Relaxed structures from a DFT study of a 4-layer stack of WSe2 in AbA CaC AbA BcB stacking; sites lettered from the bottom, anions in capitals

They can include metastable forms, forms that only their symmetry keeps from distorting, and reference structures, such as a clean host or a free molecule. Many lattices were held, and may come from another functional.

A free-standing sheet (8 Se and 4 W atoms), relaxed in r2SCAN+rVV10:
12
Lattice="2.8606 -1.6516 0 2.8606 1.6516 0 0 0 37" pbc="T T F"
Se 0 0 6.909
W 1.907 0 8.576
Se 0 0 10.244
Se 3.814 0 13.526
W 0 0 15.194
Se 3.814 0 16.862
Se 0 0 20.139
W 1.907 0 21.806
Se 0 0 23.475
Se 1.907 0 26.756
W 3.814 0 28.423
Se 1.907 0 30.091

A free-standing sheet (8 Se and 4 W atoms), relaxed in rev-vdW-DF2:
12
Lattice="2.857 -1.6495 0 2.857 1.6495 0 0 0 38" pbc="T T F"
Se 0 0 7.474
W 1.905 0 9.16
Se 0 0 10.848
Se 3.809 0 14.032
W 0 0 15.72
Se 3.809 0 17.409
Se 0 0 20.592
W 1.905 0 22.279
Se 0 0 23.968
Se 1.905 0 27.152
W 3.809 0 28.839
Se 1.905 0 30.526

A free-standing sheet (8 Se and 4 W atoms), relaxed in optB86b-vdW:
12
Lattice="2.855 -1.6483 0 2.855 1.6483 0 0 0 38" pbc="T T F"
Se 0 0 7.448
W 1.903 0 9.135
Se 0 0 10.823
Se 3.807 0 14.023
W 0 0 15.712
Se 3.807 0 17.401
Se 0 0 20.6
W 1.903 0 22.288
Se 0 0 23.977
Se 1.903 0 27.176
W 3.807 0 28.864
Se 1.903 0 30.552

A free-standing sheet (8 Se and 4 W atoms), relaxed in LDA:
12
Lattice="2.8167 -1.6262 0 2.8167 1.6262 0 0 0 37" pbc="T T F"
Se 0 0 7.186
W 1.878 0 8.857
Se 0 0 10.529
Se 3.756 0 13.611
W 0 0 15.284
Se 3.756 0 16.957
Se 0 0 20.045
W 1.878 0 21.716
Se 0 0 23.39
Se 1.878 0 26.47
W 3.756 0 28.142
Se 1.878 0 29.813
